Relaxed structures from a DFT study of gaseous GaHI; name: hydridoiodogallium

They can include metastable forms and fragments. An ion may have rearranged or come apart. Learned potentials proposed many of the starting structures.

The neutral form of GaHI (1 Ga, 1 H and 1 I atoms, doublet), relaxed in ωB97X-D3(BJ):
3
pbc="F F F"
Ga 0.086 0.649 0.37
H -1.406 0.249 0.767
I 1.32 -0.897 -1.137

The cation of GaHI (1 Ga, 1 H and 1 I atoms, charge +1, singlet), relaxed in ωB97X-D3(BJ):
3
pbc="F F F"
Ga -0.21 0.086 0.147
H -1.397 0.575 0.963
I 1.607 -0.661 -1.111

The anion of GaHI (1 Ga, 1 H and 1 I atoms, charge -1, singlet), relaxed in ωB97X-D3(BJ):
3
pbc="F F F"
Ga 0.291 0.907 0.475
H -1.272 0.285 0.711
I 0.981 -1.191 -1.186
